Relaxed structures: amorphous SiO2/HfO2 with an oxide layer of 50% Cs and 50% Zr

Each slab has the added oxide between SiO2 below and HfO2 above. Learned potentials melted, quenched and relaxed it. DFT then relaxed only its middle, for up to 12 steps.

A slab (Cs4Hf24O106Si24Zr4), relaxed in r2SCAN:
162
Lattice="10.5 0 0 0 10.5 0 0 0 31" pbc="T T F"
O 4.485 0.013 5.4
O 4.401 7.62 5.462
O 4.502 2.638 5.946
O 2.312 8.982 6.04
Si 3.951 9.093 5.998
O 3.802 5.15 6.142
Si 5.057 1.201 6.397
O 6.688 1.162 6.561
Si 4.222 6.594 6.743
O 2.048 3.235 6.774
Si 3.596 3.694 6.79
O 0.42 6.954 7.176
Si 1.615 8.083 7.249
O 8.996 0.065 7.448
O 10.227 4.294 7.399
O 5.656 6.439 7.485
O 4.698 9.013 7.462
O 8.428 6.353 7.675
O 2.917 7.122 7.658
Si 7.608 0.792 7.878
O 4.47 0.941 7.914
Si 0.862 3.185 7.874
Si 9.959 5.845 7.915
O 0.916 9.347 8.05
O 0.477 1.61 8.057
Si 10.395 0.1 8.311
O 4.059 3.789 8.338
Si 6.963 6.134 8.377
Si 5.059 10.08 8.61
O 8.03 2.126 8.749
O 6.933 4.547 8.668
O 6.671 10.283 8.777
O 1.39 3.783 9.301
O 10.239 5.67 9.53
Si 7.2 3.27 9.614
O 6.869 7.21 9.617
Si 4.308 3.13 9.749
O 5.796 2.496 9.907
O 4.25 9.616 9.907
O 10.065 10.296 9.874
O 3.325 1.919 10.225
Si 0.353 4.444 10.574
O 10.255 2.837 10.85
O 4.237 4.38 10.788
O 7.625 3.842 11.082
Si 7.139 7.765 11.106
O 8.375 8.823 11.287
Si 9.767 9.675 11.316
Si 4.324 9.312 11.475
O 1.679 4.654 11.579
O 5.798 8.6 11.701
Si 3.052 1.493 11.753
O 9.755 5.081 11.847
O 1.509 1.113 12
Si 3.183 4.343 12.002
O 7.439 6.477 12.021
Si 0.032 1.855 12.074
O 3.106 8.437 12.068
O 0.434 8.788 12.053
O 4.111 0.295 12.197
O 9.512 0.55 12.203
Si 8.196 4.991 12.184
O 3.388 2.809 12.652
Si 1.732 8.391 13.011
Cs 6.619 1.933 13.215
O 3.665 5.35 13.159
O 10.321 2.683 13.438
O 1.631 6.862 13.57
O 7.654 4.586 13.667
Si 2.524 5.708 14.285
O 1.831 9.271 14.34
O 1.674 4.351 14.523
Cs 5.32 7.912 14.582
Cs 8.971 8.995 14.631
Si 0.282 3.53 14.737
O 9.719 4.605 15.273
Cs 3.439 1.861 15.556
O 3.405 6.016 15.602
O 0.564 2.408 15.84
O 5.675 4.008 15.836
Zr 7.493 4.849 15.813
O 8.461 6.686 16.244
O 0.907 7.05 16.365
Zr 1.744 8.856 16.463
O 0.223 10.144 16.509
O 3.645 9.539 16.653
O 6.647 8.985 16.937
Hf 10.163 5.69 17.044
O 6.189 6.229 17.016
Hf 4.557 5.183 17.062
Zr 0.039 1.354 17.45
O 5.841 1.429 17.499
O 8.468 4.172 17.475
Hf 5.205 10.084 17.845
O 0.669 4.227 18.007
Hf 7.599 7.58 17.951
O 3.806 3.583 18.184
O 3.233 6.166 18.402
O 8.86 1.383 18.531
O 1.514 1.182 18.621
O 1.486 8.807 18.567
O 9.459 6.634 18.677
O 8.833 9.033 18.837
O 6.326 4.194 19.104
O 4.04 0.841 19.15
Hf 5.278 2.428 19.165
Zr 2.2 4.515 19.165
O 4.15 8.8 19.418
Hf 8.408 3.386 19.457
O 6.493 10.056 19.464
O 6.474 7.187 19.651
Hf 10.47 8.097 19.742
Hf 2.457 10.36 19.799
Hf 8.337 0.112 20.097
Hf 3.172 7.207 20.229
O 1.305 6.215 20.305
O 7.176 1.985 20.401
O 9.961 2.678 20.596
O 4.247 5.445 20.681
Hf 6.35 5.551 20.721
O 10.208 10.042 20.693
O 2.154 3.681 20.932
O 8.142 4.732 20.868
O 1.86 8.64 21.024
Hf 5.724 8.967 20.953
O 4.9 2.862 21.232
O 2.083 0.929 21.416
O 7.634 8.901 21.526
O 9.956 7.611 21.686
O 4.708 10.486 21.675
O 4.333 7.765 21.914
Hf 0.821 2.536 22.002
Hf 3.676 4.198 22.345
Hf 6.422 2.358 22.519
Hf 0.648 6.123 22.546
O 6.84 6.462 22.524
Hf 0.531 9.544 22.567
O 7.191 0.495 22.697
O 2.646 5.866 22.842
Hf 3.549 0.775 23.077
O 0.239 4.199 23.123
O 0.198 1.031 23.219
O 2.797 2.703 23.249
Hf 8.412 7.818 23.158
O 8.219 2.906 23.415
O 5.431 4.327 23.351
O 2.264 9.83 23.38
O 1.177 7.741 23.628
Hf 3.269 7.899 23.632
O 9.354 9.497 23.775
O 5.266 1.517 23.9
O 9.475 6.24 23.864
Hf 8.987 1.155 24.335
O 4.386 9.631 24.332
Hf 6.305 10.082 24.314
Hf 6.073 6.04 24.374
Hf 9.111 4.282 24.549
O 6.871 8.11 24.484
O 4.319 6.771 24.876
O 7.457 5.041 25.348
O 7.545 0.463 25.504
O 9.71 2.627 25.453

A slab (Cs4Hf24O106Si24Zr4), relaxed in r2SCAN:
162
Lattice="10.5 0 0 0 10.5 0 0 0 30" pbc="T T F"
O 0.985 2.749 5.312
O 1.237 5.369 5.438
O 4.037 5.784 5.51
O 2.121 0.061 5.686
O 10.129 0.573 5.687
O 2.299 7.861 5.664
O 9.185 4.072 5.894
Si 1.067 1.28 6.021
Si 0.334 4.105 6.009
O 6.572 4.59 5.997
Si 2.515 6.272 5.987
O 8.583 8.67 5.991
O 7.373 2.01 6.074
O 6.233 7.219 6.058
Si 5.492 5.781 6.323
Si 7.741 3.559 6.525
O 6.373 9.893 6.531
Si 1.964 9.177 6.561
Si 9.562 9.841 6.599
Si 7.108 8.425 6.69
Si 7.122 0.737 7.089
O 0.416 9.106 7.111
O 8.574 0.166 7.616
O 1.441 1.63 7.59
O 0.587 4.054 7.61
O 2.531 6.176 7.604
O 5.068 5.57 7.884
O 2.905 9.26 7.887
O 7.752 3.458 8.181
O 3.155 3.699 8.154
O 7.347 8.009 8.25
O 6.284 1.317 8.345
Si 1.657 3.068 8.326
Si 3.575 5.255 8.438
Si 7.001 2.52 9.21
Si 2.624 8.978 9.466
O 1.204 8.202 9.748
Si 7.593 8.424 9.81
O 9.13 8.973 9.844
O 1.222 2.817 9.873
O 5.907 3.446 9.931
O 3.407 5.421 10.021
O 2.445 10.427 10.199
O 8.151 2.076 10.265
O 3.766 8.2 10.353
O 7.574 7.036 10.636
O 6.629 9.502 10.582
O 3.621 2.45 10.726
Si 10.421 8.534 10.693
Si 2.107 2.646 11.204
Si 5.1 2.908 11.201
O 5.655 1.361 11.471
Si 3.277 5.101 11.598
O 10.009 7.282 11.627
O 0.35 9.77 11.679
Si 1.871 10.335 11.716
Si 8.166 2.005 11.871
Si 6.436 10.461 11.916
O 2.074 4.055 12.032
Si 8.464 6.817 11.979
Si 3.679 7.942 11.999
O 4.654 4.287 12.077
O 1.771 1.392 12.219
O 7.955 0.488 12.311
O 8.571 5.249 12.321
O 2.844 6.516 12.253
O 7.038 3.11 12.52
O 2.77 9.237 12.528
O 9.352 2.785 12.695
O 4.961 7.624 12.858
Si 8.28 3.986 13.234
O 7.913 7.66 13.201
O 5.746 9.97 13.242
Cs 4.375 2.102 14.195
Zr 6.326 8.167 14.363
O 8.26 4.19 14.79
Cs 10.379 8.524 14.846
Cs 0.383 2.229 15.209
O 7.697 9.421 15.174
O 6.224 6.367 15.253
Cs 3.459 5.559 15.419
O 2.467 0.094 15.463
O 5.574 3.887 16.394
Hf 7.321 5.198 16.366
O 5.16 8.621 16.39
O 5.423 1.008 16.498
Zr 7.266 0.059 16.679
O 8.704 1.377 16.715
O 8.773 6.562 16.717
Zr 3.789 10.191 16.701
Hf 5.435 2.716 17.926
O 7.475 3.765 18.05
O 7.409 9.051 18.088
O 3.45 3.515 18.215
O 3.304 8.856 18.223
O 3.476 0.959 18.341
O 0.199 3.459 18.327
O 6.775 6.278 18.277
Hf 5.249 7.603 18.308
O 0.15 8.691 18.297
O 3.593 6.355 18.368
O 0.245 0.981 18.526
O 0.269 6.227 18.513
Hf 8.972 7.471 18.503
O 6.969 1.211 18.601
Zr 8.956 2.227 18.634
Hf 1.868 2.309 18.883
Hf 1.814 7.533 18.917
O 5.442 3.726 19.754
O 5.364 8.937 19.759
Hf 0.095 4.81 19.929
Hf 3.688 4.885 19.884
Hf 7.111 4.917 19.882
Hf 0.045 10.046 19.938
Hf 3.631 10.191 19.995
Hf 7.089 10.18 19.957
O 8.833 8.955 20.124
O 8.854 3.715 20.157
O 8.8 6.248 20.21
O 8.869 0.969 20.344
O 1.892 3.743 20.261
O 1.828 8.967 20.296
O 1.96 1.01 20.443
O 1.945 6.228 20.435
O 5.323 6.199 20.389
O 5.285 0.823 20.489
O 0.107 5.059 22.065
O 3.6 5.055 22.063
O 7.109 5.06 22.059
O 0.112 10.306 22.054
O 3.602 10.303 22.061
O 7.111 10.307 22.059
O 7.114 7.583 22.249
O 0.106 2.334 22.252
O 3.605 2.328 22.261
O 7.107 2.331 22.251
O 0.117 7.581 22.257
O 3.615 7.58 22.258
Hf 1.853 1.213 22.544
Hf 5.357 1.216 22.546
Hf 8.859 1.216 22.54
Hf 5.364 6.467 22.544
Hf 8.863 6.466 22.545
Hf 1.863 6.464 22.551
Hf 0.106 3.799 23.646
Hf 3.605 3.799 23.646
Hf 7.108 3.801 23.64
Hf 3.615 9.049 23.646
Hf 7.116 9.049 23.641
Hf 0.116 9.052 23.642
O 1.857 5.088 24.023
O 5.356 5.091 24.012
O 8.854 5.092 24.018
O 1.858 10.338 24.015
O 5.36 10.34 24.014
O 8.868 10.34 24.009
O 1.852 2.647 24.073
O 8.855 2.65 24.069
O 5.359 2.651 24.071
O 1.868 7.896 24.078
O 5.37 7.899 24.073
O 8.863 7.899 24.07

A slab (Cs4Hf24O106Si24Zr4), relaxed in r2SCAN:
162
Lattice="10.5 0 0 0 10.5 0 0 0 30" pbc="T T F"
O 5.09 1.649 5.369
O 2.459 2.173 5.385
O 3.092 10.142 5.352
O 7.808 2.2 5.634
O 2.63 7.328 5.659
Si 3.602 1.123 5.854
O 10.441 2.784 5.949
O 6.095 4.151 5.896
O 2.141 4.635 6.042
O 9.418 0.23 6.112
Si 6.279 2.517 6.086
O 0.182 6.115 6.104
Si 3.26 8.761 6.202
Si 1.507 3.139 6.281
Si 9.194 1.832 6.41
Si 1.749 6.162 6.435
O 4.846 8.746 6.425
O 8.343 5.433 6.541
O 9.32 8.074 6.669
O 6.265 6.781 6.841
Si 6.777 5.261 6.886
Si 9.443 6.507 7.04
O 7.219 9.412 6.964
Si 8.832 9.543 7.065
Si 6.088 8.315 7.332
O 3.617 1.126 7.485
O 6.202 2.205 7.685
O 2.619 8.9 7.68
O 1.699 2.822 7.876
O 8.988 1.961 8.035
O 1.749 6.509 8.042
O 6.53 4.688 8.386
Si 3.077 2.262 8.512
O 4.138 3.494 8.612
O 9.324 9.931 8.564
O 9.465 6.393 8.672
Si 5.746 3.326 8.763
Si 2.61 7.685 8.754
O 5.972 8.357 8.964
O 3.969 6.852 9.068
Si 9.547 0.865 9.185
O 0.443 1.205 9.817
O 1.803 8.394 9.931
O 2.918 1.706 9.986
Si 4.955 7.725 10.049
O 6.382 2.967 10.218
O 9.578 4.28 10.224
Si 9.466 5.904 10.227
O 8.518 0.789 10.532
Zr 8.231 3.021 10.906
O 4.09 8.81 10.933
Si 1.632 1.474 10.992
O 8.047 6.052 11.04
O 5.668 6.806 11.121
O 10.497 6.754 11.124
Si 2.487 9.015 11.257
O 7.496 8.658 11.451
O 2.123 0.018 11.603
Si 8.474 9.941 11.701
Si 7.095 7.093 11.847
O 9.966 9.331 11.778
O 1.24 2.508 12.066
Si 0.168 7.887 12.315
O 1.805 8.123 12.427
O 8.365 2.793 12.762
O 7.835 0.236 12.927
O 6.869 6.817 13.386
O 10.036 7.486 13.688
Si 7.844 1.624 13.829
Cs 5.11 9.541 14.076
O 6.328 2.031 14.192
Cs 3.118 5.473 14.174
O 6.699 4.545 14.742
Cs 1.372 0.774 14.803
O 8.847 1.472 15.035
Si 6.913 6.173 14.957
Cs 9.914 4.227 15.162
Si 6.014 3.169 15.401
O 4.402 3.265 15.549
O 1.474 8.41 15.545
O 8.302 6.641 15.555
O 5.635 6.688 15.765
Hf 10.037 7.842 15.785
O 6.658 10.217 16.344
O 3.661 10.051 16.484
O 9.437 9.567 16.554
O 6.886 2.709 16.68
Zr 8.298 0.673 16.919
O 1.249 3.038 16.872
O 0.2 6.404 16.902
O 3.232 6.45 17.108
Hf 2.727 8.352 17.103
Zr 3.224 3.048 17.361
Hf 5.197 10.326 17.73
Hf 5.245 6.293 17.792
O 4.709 1.758 17.852
O 4.62 4.353 18.113
O 4.697 8.323 18.163
O 6.961 4.852 18.319
O 9.421 1.707 18.531
O 6.939 7.464 18.548
O 6.985 0.891 18.601
O 2.284 1.528 18.584
O 1.474 8.214 18.596
Hf 0.966 6.028 18.724
Hf 6.149 2.996 18.79
O 2.232 4.38 18.766
Hf 0.608 2.808 18.877
O 10.039 4.578 18.98
Zr 8.194 6.028 19.361
O 9.896 7.084 19.635
O 4.588 10.194 19.775
O 4.62 6.364 19.862
O 9.608 10.046 19.974
Hf 5.73 8.215 20.144
Hf 8.176 0.885 20.23
O 4.412 2.914 20.206
Hf 3.244 1.133 20.311
Hf 0.419 8.74 20.255
Hf 3.492 4.78 20.385
O 7.27 2.749 20.488
O 1.935 6.208 20.598
O 1.731 2.783 20.694
O 7.02 9.768 20.702
O 1.899 10.048 20.719
O 7.043 6.6 20.802
O 0.298 1.171 22.316
O 5.547 1.166 22.328
O 0.293 4.667 22.316
O 5.543 4.661 22.33
O 0.295 8.169 22.318
O 5.544 8.157 22.329
O 2.827 1.166 22.512
O 8.075 1.164 22.521
O 2.823 4.67 22.514
O 8.07 4.661 22.529
O 2.824 8.168 22.514
O 8.073 8.163 22.524
Hf 1.709 2.917 22.795
Hf 6.958 2.911 22.816
Hf 1.708 6.418 22.797
Hf 6.958 6.412 22.816
Hf 1.709 9.918 22.798
Hf 6.961 9.913 22.811
Hf 4.293 1.164 23.908
Hf 9.55 1.165 23.907
Hf 4.291 4.665 23.91
Hf 9.55 4.662 23.908
Hf 4.292 8.165 23.91
Hf 9.548 8.164 23.908
O 0.345 2.917 24.273
O 3.146 2.917 24.325
O 5.588 2.912 24.288
O 8.403 2.911 24.341
O 0.344 6.415 24.274
O 3.146 6.419 24.329
O 5.589 6.41 24.288
O 8.404 6.415 24.338
O 0.344 9.92 24.273
O 3.145 9.916 24.332
O 5.588 9.914 24.279
O 8.402 9.916 24.338

A slab (Cs4Hf24O106Si24Zr4), relaxed in r2SCAN:
162
Lattice="10.5 0 0 0 10.5 0 0 0 30" pbc="T T F"
O 4.387 8.602 5.356
O 2.157 7.042 5.496
O 7.006 9.18 5.521
O 1.742 9.541 5.574
O 4.971 0.527 5.767
O 9.665 8.575 5.784
Si 2.89 8.423 5.932
Si 5.517 9.542 6.073
O 5.868 2.868 6.211
O 2.182 4.626 6.236
O 10.315 5.756 6.176
O 10.125 0.453 6.304
O 7.888 6.806 6.28
O 8.047 4.34 6.381
Si 8.16 8.385 6.355
Si 0.329 9.527 6.394
O 3.144 2.26 6.519
Si 1.388 6 6.474
Si 4.702 1.822 6.678
O 0.4 2.81 6.695
Si 8.85 5.644 6.845
Si 1.938 3.24 6.999
Si 7.188 3.207 7.103
Si 9.874 1.693 7.276
O 8.286 2.009 7.258
O 3.113 8.473 7.549
O 5.635 9.435 7.686
O 8.072 8.752 7.949
O 0.643 9.047 7.932
O 1.496 6.551 8.005
O 4.987 1.571 8.27
O 8.966 5.626 8.468
Si 1.843 8.073 8.473
O 1.97 3.516 8.584
O 6.578 3.609 8.572
O 10.328 1.296 8.761
Si 6.776 9.222 8.813
Si 6.287 1.865 9.219
O 6.963 0.337 9.302
Cs 4.545 5.682 9.503
Si 9.269 5.341 10.016
O 2.175 8.019 10.032
Si 1.494 3.819 10.142
O 10.401 4.223 10.057
O 6.423 8.302 10.112
O 1.285 10.359 10.244
Si 0.35 1.158 10.296
O 7.841 4.853 10.627
O 6.414 2.4 10.717
O 1.351 2.316 10.785
O 9.749 6.689 10.756
O 2.451 4.721 10.966
Si 1.731 9.129 11.144
O 9.685 0.971 11.389
Si 7.196 3.629 11.48
Si 6.657 8.063 11.74
O 3.076 9.561 11.927
O 0.464 8.647 12.009
Si 9.72 7.58 12.116
O 8.209 8.279 12.067
O 8.447 3.079 12.308
O 5.987 4.221 12.339
O 5.907 6.738 12.27
O 5.788 9.218 12.575
O 7.542 0.698 12.696
Si 8.926 1.583 12.707
Si 4.053 9.588 13.213
O 4.755 0.592 13.425
Si 5.992 5.478 13.373
Si 6.335 0.083 13.509
O 9.902 6.856 13.496
Cs 2.631 3.004 13.606
O 9.81 1.635 14.034
O 7.341 5.629 14.219
O 3.592 8.751 14.41
O 4.937 5.081 14.512
O 6.717 10.157 14.977
O 7.389 2.616 15.089
O 0.047 4.563 15.059
Zr 9.12 5.957 15.179
Cs 2.566 6.329 15.55
Zr 9.666 2.906 15.773
Cs 0.451 9.781 15.77
Zr 6.299 4.288 16.088
Zr 6.865 1.137 16.366
O 8.32 4.529 16.447
O 9.038 7.452 16.404
O 0.958 2.194 16.505
O 5.347 2.516 16.712
O 8.717 1.551 17.076
O 5.733 5.664 17.375
O 6.249 0.468 18.167
Hf 1.557 2.334 18.421
O 3.337 3.395 18.434
Hf 8.814 7.603 18.382
O 10.217 3.484 18.473
O 3.132 6.04 18.491
O 0.058 6.207 18.497
O 6.755 8.031 18.513
O 3.394 8.522 18.501
O 0.214 8.64 18.465
O 8.577 9.688 18.482
O 6.902 3.069 18.743
Hf 4.989 7.13 18.673
O 3.035 0.897 18.811
Hf 4.929 2.025 18.846
Hf 8.778 2.048 19.059
Hf 1.656 7.338 19.102
O 0.198 1.071 19.254
O 8.332 5.83 19.603
Hf 6.893 9.762 19.844
Hf 3.269 4.676 20.032
Hf 10.282 4.846 19.986
Hf 10.076 9.84 20.008
Hf 6.844 4.594 20.075
O 5.169 5.796 20.128
Hf 3.53 9.86 20.056
O 5.148 0.569 20.297
O 8.362 0.668 20.425
O 1.55 3.398 20.357
O 5.091 8.517 20.437
O 4.97 3.313 20.48
O 1.571 5.946 20.536
O 1.621 8.87 20.525
O 8.655 3.468 20.568
O 8.6 8.436 20.552
O 3.318 4.501 22.165
O 6.82 4.498 22.164
O 10.318 4.501 22.163
O 3.325 9.747 22.16
O 6.82 9.75 22.162
O 10.326 9.752 22.159
O 3.322 1.973 22.35
O 6.817 1.972 22.355
O 10.319 1.975 22.357
O 3.319 7.222 22.361
O 6.823 7.22 22.352
O 10.316 7.224 22.358
Hf 1.57 3.091 22.643
Hf 5.068 3.092 22.645
Hf 8.568 3.09 22.645
Hf 1.569 8.338 22.643
Hf 5.072 8.338 22.644
Hf 8.569 8.34 22.643
Hf 3.322 0.502 23.742
Hf 6.818 0.505 23.746
Hf 10.321 0.503 23.744
Hf 6.82 5.754 23.747
Hf 10.315 5.753 23.749
Hf 3.316 5.752 23.75
O 1.567 4.457 24.119
O 5.066 4.46 24.12
O 8.567 4.46 24.119
O 1.574 9.707 24.114
O 5.073 9.71 24.116
O 8.573 9.713 24.111
O 1.573 1.649 24.167
O 5.067 1.653 24.173
O 8.567 1.653 24.172
O 1.563 6.899 24.173
O 5.072 6.901 24.171
O 8.565 6.905 24.178

A slab (Cs4Hf24O106Si24Zr4), relaxed in r2SCAN:
162
Lattice="10.5 0 0 0 10.5 0 0 0 30" pbc="T T F"
O 2.104 0.169 5.423
O 1.002 2.716 5.36
O 2.278 7.878 5.382
O 9.487 4.816 5.477
O 1.642 5.239 5.489
O 3.65 2.209 5.625
O 10.461 9.365 5.684
Si 0.465 4.179 5.902
Si 2.14 1.703 5.975
Si 1.547 9.244 5.964
O 7.857 9.764 6.031
O 6.905 5.936 6.125
O 4.192 6.049 6.067
Si 2.596 6.413 6.087
O 9.032 7.354 6.068
O 5.622 3.816 6.224
Si 8.516 5.862 6.338
O 6.033 1.217 6.397
Si 9.152 8.893 6.496
Si 4.952 2.414 6.573
Si 5.515 5.344 6.74
Si 6.982 0.121 7.099
O 0.287 3.91 7.492
O 2.01 1.713 7.611
O 2.138 6.531 7.642
O 1.738 9.137 7.567
O 8.753 5.523 7.902
O 6.092 9.52 7.929
O 8.085 0.843 8.082
O 4.447 2.524 8.123
O 9.304 9.105 8.131
O 5.449 5.414 8.376
O 3.814 0.083 8.491
Si 2.284 7.912 8.464
Si 9.769 4.477 8.592
Si 3.244 1.565 8.653
O 3.886 8.082 8.713
Si 4.805 9.402 8.9
Si 8.968 10.43 9.093
O 9.168 3.136 9.306
O 1.326 7.798 9.739
O 7.032 4.119 9.766
Si 5.618 4.82 9.818
O 0.107 5.157 9.807
O 10.267 0.546 9.852
O 2.841 1.865 10.176
Cs 7.95 7.311 10.324
O 7.958 10.116 10.34
O 5.236 9.33 10.447
Si 8.17 3.351 10.58
O 4.487 3.977 10.606
O 5.714 5.953 11.006
O 7.454 2.043 11.178
Si 0.899 7.848 11.289
Si 0.02 0.274 11.473
Si 10.45 5.048 11.453
O 8.969 4.321 11.626
O 0.063 9.168 11.598
Si 7.713 0.541 11.717
Si 2.831 1.607 11.81
O 10.398 6.674 11.771
O 1.309 1.011 12.044
Si 4.899 4.843 11.977
Si 4.987 9.712 12.019
O 3.855 0.344 12.057
O 2.27 7.978 12.078
O 9.2 0.603 12.376
O 1.04 4.468 12.421
O 6.469 10.29 12.448
O 3.678 5.758 12.491
O 3.173 2.805 12.817
O 4.584 8.365 12.901
O 5.836 4.101 12.977
Si 3.324 7.268 13.048
Zr 2.374 4.473 14.099
O 7.385 1.828 14.246
O 2.653 6.79 14.416
Zr 5.552 2.601 14.454
O 4.451 1.044 14.882
O 4.098 4.27 15.102
O 1.281 4.083 15.596
Cs 1.499 9.537 15.582
Cs 5.373 7.495 15.748
O 10.467 1.485 15.785
Zr 8.441 1.244 15.88
O 5.837 2.766 16.442
O 6.604 10.468 16.36
Cs 10.025 6.362 16.794
Zr 4.651 0.824 16.911
O 8.497 2.898 16.879
O 2.955 2.352 17.122
Hf 0.909 2.636 17.128
Hf 4.175 4.069 17.222
O 8.993 10.15 17.219
O 3.724 9.684 17.309
O 6.044 5.316 17.605
Hf 7.162 9.453 18.07
Hf 7.137 3.479 18.202
O 8.006 7.636 18.276
O 0.202 4.013 18.43
O 5.586 8.113 18.534
O 3.326 5.003 18.644
O 5.667 0.371 18.723
O 0.598 1.229 18.667
O 5.144 3.179 18.744
O 0.414 8.441 18.672
Hf 9.96 10.114 19.028
Hf 6.582 6.457 19.144
O 8.091 4.947 19.337
Hf 4.122 9.283 19.443
O 7.746 2.272 19.574
O 2.867 0.209 19.809
O 8.052 10.112 19.761
O 2.958 7.786 19.995
Hf 9.887 4.353 20.162
Hf 4.209 4.146 20.332
Hf 6.515 0.987 20.538
O 2.599 3.048 20.542
Hf 1.128 7.881 20.472
Hf 1.607 1.429 20.587
O 5.37 5.855 20.66
O 0.133 6.123 20.804
O 0.306 9.776 20.909
O 5.334 2.562 21.048
O 10.392 2.638 20.986
O 5.342 9.79 20.977
O 1.427 0.933 22.622
O 6.674 0.929 22.61
O 1.43 4.431 22.628
O 6.677 4.436 22.612
O 1.427 7.926 22.621
O 6.675 7.928 22.616
O 4.147 0.922 22.81
O 9.402 0.932 22.811
O 4.152 4.425 22.819
O 9.403 4.428 22.816
O 4.151 7.922 22.816
O 9.402 7.93 22.81
Hf 0.02 2.68 23.11
Hf 5.263 2.674 23.094
Hf 0.021 6.179 23.107
Hf 5.269 6.175 23.104
Hf 0.018 9.679 23.101
Hf 5.264 9.675 23.099
Hf 2.683 0.921 24.206
Hf 7.93 0.929 24.195
Hf 2.686 4.422 24.212
Hf 7.93 4.428 24.198
Hf 2.683 7.921 24.207
Hf 7.933 7.929 24.198
O 1.391 2.674 24.585
O 3.834 2.669 24.629
O 6.638 2.681 24.561
O 9.078 2.678 24.631
O 1.391 6.181 24.584
O 3.834 6.171 24.634
O 6.64 6.18 24.578
O 9.08 6.181 24.625
O 1.391 9.678 24.573
O 3.834 9.671 24.632
O 6.639 9.685 24.568
O 9.08 9.679 24.624

A slab (Cs4Hf24O106Si24Zr4), relaxed in r2SCAN:
162
Lattice="10.5 0 0 0 10.5 0 0 0 30" pbc="T T F"
O 3.56 4.599 5.303
O 1.228 3.155 5.506
O 5.62 2.829 5.63
O 6.222 5.467 5.557
O 1.014 5.761 5.656
O 0.452 0.403 5.901
Si 5.069 4.354 5.95
O 6.392 0.08 6.014
Si 2.032 4.522 5.955
O 8.871 6.285 5.971
O 6.923 8.059 6.079
O 0.21 8.219 6.161
Si 7.275 6.494 6.312
Si 0.953 1.858 6.467
Si 10.4 6.647 6.457
Si 6.131 1.59 6.581
Si 10.399 9.663 6.833
Si 7.186 9.444 6.893
O 8.786 9.761 7.004
O 2.431 1.623 7.077
O 7.603 1.926 7.141
O 10.278 2.245 7.521
O 4.848 4.446 7.557
O 2.263 4.556 7.567
O 5.017 1.381 7.735
O 8.531 4.134 7.896
O 7.056 6.276 7.904
Si 8.781 2.547 8.028
O 0.083 6.417 8.067
Si 3.51 1.493 8.269
O 0.661 9.747 8.279
O 6.623 9.384 8.428
Si 3.548 4.322 8.526
Si 7.683 5.137 8.835
O 3.064 0.186 9.078
O 3.448 2.837 9.173
Si 1.467 10.487 9.548
O 8.54 2.367 9.615
Si 10.351 5.784 9.561
O 1.101 1.626 9.657
O 0.466 4.286 9.815
O 6.461 4.576 9.776
Si 7.546 9.483 9.841
O 3.313 5.257 9.857
O 8.774 5.622 9.871
O 8.847 10.476 10.059
O 8.104 8.059 10.349
Cs 3.958 8.175 10.351
Si 0.856 2.902 10.622
O 6.306 10.15 10.637
O 0.111 6.92 10.701
Si 8.901 1.409 10.879
O 5.829 2.301 10.87
O 1.434 9.683 10.868
Si 6.082 3.872 11.191
Si 3.145 4.74 11.444
Si 9.248 7.511 11.453
Si 6.24 0.929 11.601
O 10.176 2.2 11.565
O 2.095 3.459 11.56
O 4.658 4.326 11.827
O 7.785 1.256 12.055
O 7.158 4.159 12.345
O 8.592 6.367 12.441
O 2.741 5.888 12.504
O 9.507 8.622 12.564
O 5.088 0.52 12.654
O 6.567 8.844 13.089
Si 7.894 5.218 13.392
O 3.961 8.714 13.627
Si 5.3 9.653 13.585
Cs 1.115 10.212 13.566
Hf 3.122 6.983 14.198
Zr 8.215 8.168 14.191
O 8.921 4.404 14.3
O 6.862 6.116 14.255
O 8.898 9.852 14.9
Cs 5.737 2.769 14.955
Cs 1.433 3.192 14.963
O 5.548 10.442 14.982
O 1.571 7.45 15.2
O 4.216 5.989 15.422
O 9.126 7.026 15.581
O 6.504 8.231 15.818
O 8.668 2.273 15.979
Hf 5.977 6.331 16.335
Zr 8.859 4.177 16.418
Si 5.926 9.65 16.354
Zr 9.219 0.443 16.541
O 6.986 4.702 16.688
O 0.269 5.059 16.745
Hf 0.193 7.27 16.739
O 0.562 0.904 16.933
O 7.155 10.37 17.124
O 4.573 9.681 17.189
O 10.297 9.074 17.453
O 5.642 6.832 18.192
O 9.346 3.628 18.399
O 1.614 6.628 18.385
O 9.394 6.499 18.485
O 2.345 1.378 18.702
O 9.055 0.801 18.77
O 5.638 1.44 18.753
Hf 0.268 5.089 18.841
Zr 3.971 0.108 18.904
Hf 0.677 10.458 18.856
O 2.445 9.294 19.156
Hf 7.126 10.479 19.195
O 7.708 8.652 19.551
O 5.37 9.428 19.829
Hf 9.143 2.487 20.115
O 3.927 3.687 20.06
Hf 5.776 7.441 20.065
Hf 2.008 7.58 20.131
O 0.203 8.808 20.133
O 7.425 3.549 20.223
O 0.607 3.618 20.191
Hf 9.145 7.502 20.226
Hf 2.324 2.545 20.336
Hf 5.662 2.722 20.331
O 0.456 1.108 20.621
O 3.881 6.818 20.594
O 0.413 6.256 20.687
O 3.924 1.147 20.773
O 7.441 1.111 20.774
O 7.406 6.425 20.764
O 2.166 2.319 22.365
O 5.668 2.323 22.362
O 9.16 2.325 22.366
O 2.182 7.568 22.358
O 5.675 7.572 22.358
O 9.168 7.573 22.365
O 2.174 5.041 22.558
O 5.674 5.043 22.56
O 9.174 5.047 22.568
O 2.171 10.293 22.554
O 5.675 10.296 22.553
O 9.173 10.295 22.556
Hf 0.421 0.909 22.847
Hf 3.922 0.91 22.843
Hf 7.422 0.915 22.845
Hf 0.426 6.157 22.848
Hf 3.926 6.159 22.844
Hf 7.423 6.162 22.85
Hf 2.176 8.821 23.943
Hf 5.675 8.824 23.942
Hf 9.173 8.826 23.948
Hf 2.172 3.573 23.95
Hf 5.671 3.573 23.95
Hf 9.17 3.574 23.955
O 0.416 2.277 24.321
O 3.921 2.279 24.317
O 7.415 2.281 24.323
O 0.431 7.527 24.315
O 3.93 7.53 24.316
O 7.42 7.532 24.322
O 0.426 4.719 24.38
O 3.92 4.723 24.376
O 7.421 4.724 24.38
O 0.424 9.968 24.373
O 3.923 9.972 24.368
O 7.425 9.975 24.37
